Relaxed structures: Sb(0001) on ZnF2(100) (rutile structure)

The metal film is strained to fit the substrate, and the learned potential PET-MAD placed it. DFT then relaxed the substrate's upper half and the film's two nearest planes, with the rest of the film rigid.

The substrate's slab alone (64 F and 32 Zn atoms), relaxed in r2SCAN+rVV10:
96
Lattice="-4.6829 6.2368 0 -14.0487 -6.2368 0 0 0 31.9348" pbc="T T F"
F -12.33 -3.122 5.5
F -7.647 -3.122 5.5
F -17.013 -0.003 5.5
F -12.33 -0.003 5.5
F -7.647 -0.003 5.5
F -2.964 -0.004 5.5
F -7.647 3.115 5.5
F -2.964 3.115 5.5
Zn -11.756 -4.681 6.481
Zn -16.438 -1.563 6.481
Zn -11.756 -1.563 6.481
Zn -7.073 -1.563 6.481
Zn -11.756 1.556 6.481
Zn -7.073 1.556 6.481
Zn -2.39 1.556 6.481
Zn -7.073 4.674 6.481
F -15.354 -3.12 7.346
F -10.671 -3.12 7.346
F -15.354 -0.001 7.346
F -10.671 -0.001 7.346
F -5.988 -0.001 7.346
F -1.305 -0.001 7.346
F -10.671 3.117 7.346
F -5.988 3.117 7.346
F -13.077 -4.678 7.964
F -13.077 -1.56 7.964
F -8.394 -1.56 7.964
F -3.711 -1.56 7.964
F -13.077 1.558 7.964
F -8.394 1.558 7.964
F -3.711 1.558 7.964
F -3.711 4.677 7.964
Zn -14.051 -3.119 8.852
Zn -9.368 -3.119 8.852
Zn -14.051 0 8.852
Zn -9.368 0 8.852
Zn -4.685 0 8.852
Zn -0.002 -0.001 8.852
Zn -9.368 3.118 8.852
Zn -4.685 3.118 8.852
F -14.972 -4.678 9.776
F -14.972 -1.559 9.776
F -10.289 -1.559 9.776
F -5.606 -1.559 9.776
F -14.972 1.559 9.776
F -10.289 1.559 9.776
F -5.606 1.559 9.776
F -5.606 4.678 9.776
F -12.649 -3.126 10.307
F -7.965 -3.116 10.299
F -17.333 0.003 10.309
F -12.647 -0.005 10.299
F -7.966 0 10.303
F -3.283 -0.004 10.3
F -7.967 3.115 10.304
F -3.283 3.123 10.3
Zn -11.704 -4.679 11.216
Zn -16.387 -1.556 11.206
Zn -11.704 -1.565 11.203
Zn -7.023 -1.56 11.204
Zn -11.705 1.558 11.195
Zn -7.024 1.556 11.206
Zn -2.342 1.559 11.194
Zn -7.023 4.674 11.202
F -15.402 -3.119 12.069
F -10.718 -3.123 12.086
F -15.399 0.001 12.086
F -10.721 -0.004 12.074
F -6.034 -0.001 12.076
F -1.353 -0.001 12.065
F -10.718 3.118 12.072
F -6.034 3.114 12.075
F -12.992 -4.679 12.75
F -12.992 -1.567 12.72
F -8.31 -1.557 12.726
F -3.62 -1.563 12.728
F -12.99 1.561 12.706
F -8.311 1.553 12.73
F -3.625 1.556 12.711
F -3.625 4.678 12.726
Zn -14.107 -3.123 13.573
Zn -9.397 -3.12 13.575
Zn -14.067 -0.005 13.569
Zn -9.419 -0.004 13.573
Zn -4.719 -0.003 13.566
Zn -0.062 -0.004 13.57
Zn -9.413 3.113 13.569
Zn -4.718 3.112 13.562
F -14.746 -4.682 14.526
F -14.668 -1.558 14.549
F -9.998 -1.565 14.547
F -5.316 -1.561 14.54
F -10.016 1.556 14.537
F -5.29 1.556 14.545
F -5.318 4.667 14.539
F -14.614 1.549 14.568

The substrate's slab alone (64 F and 32 Zn atoms), relaxed in r2SCAN+rVV10:
96
Lattice="-4.6829 6.2368 0 -14.0487 -6.2368 0 0 0 31.9348" pbc="T T F"
F -12.33 -3.122 5.5
F -7.647 -3.122 5.5
F -17.013 -0.003 5.5
F -12.33 -0.003 5.5
F -7.647 -0.003 5.5
F -2.964 -0.004 5.5
F -7.647 3.115 5.5
F -2.964 3.115 5.5
Zn -11.756 -4.681 6.481
Zn -16.438 -1.563 6.481
Zn -11.756 -1.563 6.481
Zn -7.073 -1.563 6.481
Zn -11.756 1.556 6.481
Zn -7.073 1.556 6.481
Zn -2.39 1.556 6.481
Zn -7.073 4.674 6.481
F -15.354 -3.12 7.346
F -10.671 -3.12 7.346
F -15.354 -0.001 7.346
F -10.671 -0.001 7.346
F -5.988 -0.001 7.346
F -1.305 -0.001 7.346
F -10.671 3.117 7.346
F -5.988 3.117 7.346
F -13.077 -4.678 7.964
F -13.077 -1.56 7.964
F -8.394 -1.56 7.964
F -3.711 -1.56 7.964
F -13.077 1.558 7.964
F -8.394 1.558 7.964
F -3.711 1.558 7.964
F -3.711 4.677 7.964
Zn -14.051 -3.119 8.852
Zn -9.368 -3.119 8.852
Zn -14.051 0 8.852
Zn -9.368 0 8.852
Zn -4.685 0 8.852
Zn -0.002 -0.001 8.852
Zn -9.368 3.118 8.852
Zn -4.685 3.118 8.852
F -14.972 -4.678 9.776
F -14.972 -1.559 9.776
F -10.289 -1.559 9.776
F -5.606 -1.559 9.776
F -14.972 1.559 9.776
F -10.289 1.559 9.776
F -5.606 1.559 9.776
F -5.606 4.678 9.776
F -12.631 -3.118 10.27
F -7.948 -3.118 10.27
F -17.314 0 10.27
F -12.631 0 10.27
F -7.948 0 10.27
F -3.265 0 10.27
F -7.948 3.118 10.27
F -3.265 3.118 10.27
Zn -11.71 -4.678 11.193
Zn -16.393 -1.56 11.193
Zn -11.71 -1.56 11.193
Zn -7.027 -1.56 11.193
Zn -11.71 1.558 11.193
Zn -7.027 1.558 11.193
Zn -2.344 1.558 11.193
Zn -7.027 4.677 11.193
F -15.418 -3.12 12.081
F -10.736 -3.12 12.081
F -15.418 -0.001 12.081
F -10.736 -0.001 12.081
F -6.053 -0.001 12.081
F -1.37 -0.001 12.081
F -10.736 3.117 12.081
F -6.053 3.117 12.081
F -13.013 -4.679 12.697
F -13.013 -1.561 12.697
F -8.33 -1.561 12.697
F -3.647 -1.561 12.697
F -13.013 1.557 12.697
F -8.33 1.557 12.697
F -3.647 1.557 12.697
F -3.647 4.676 12.697
Zn -14.097 -3.122 13.563
Zn -9.414 -3.122 13.563
Zn -14.097 -0.003 13.563
Zn -9.414 -0.003 13.563
Zn -4.731 -0.003 13.563
Zn -0.048 -0.003 13.563
Zn -9.414 3.115 13.563
Zn -4.731 3.115 13.563
F -14.668 -4.681 14.545
F -14.668 -1.563 14.545
F -9.985 -1.563 14.545
F -5.302 -1.563 14.545
F -14.668 1.555 14.545
F -9.985 1.555 14.545
F -5.302 1.555 14.545
F -5.302 4.674 14.545

The strained film alone (42 Sb atoms), relaxed in r2SCAN+rVV10:
42
Lattice="-4.6829 6.2368 0 -14.0487 -6.2368 0 0 0 31.9348" pbc="T T F"
Sb -14.002 -4.587 16.787
Sb -10.657 -1.914 16.787
Sb -3.298 -1.023 16.787
Sb -14.671 -0.132 16.787
Sb -7.312 0.759 16.787
Sb -11.326 2.54 16.787
Sb -3.967 3.431 16.787
Sb -9.126 -3.988 18.277
Sb -13.14 -2.206 18.277
Sb -5.781 -1.315 18.277
Sb -17.154 -0.424 18.277
Sb -9.795 0.467 18.277
Sb -2.436 1.358 18.277
Sb -6.45 3.14 18.277
Sb -11.679 -4.236 20.558
Sb -15.693 -2.454 20.558
Sb -8.335 -1.563 20.558
Sb -12.349 0.219 20.558
Sb -4.99 1.11 20.558
Sb -9.004 2.892 20.558
Sb -5.659 5.565 20.558
Sb -14.132 -4.533 22.068
Sb -10.787 -1.86 22.068
Sb -3.429 -0.969 22.068
Sb -14.801 -0.078 22.068
Sb -7.443 0.813 22.068
Sb -11.456 2.595 22.068
Sb -4.098 3.486 22.068
Sb -9.227 -3.939 24.339
Sb -13.24 -2.157 24.339
Sb -5.882 -1.266 24.339
Sb -17.254 -0.375 24.339
Sb -9.896 0.516 24.339
Sb -2.537 1.407 24.339
Sb -6.551 3.189 24.339
Sb -11.679 -4.236 25.85
Sb -15.693 -2.454 25.85
Sb -8.335 -1.563 25.85
Sb -12.349 0.219 25.85
Sb -4.99 1.11 25.85
Sb -9.004 2.892 25.85
Sb -5.659 5.565 25.85
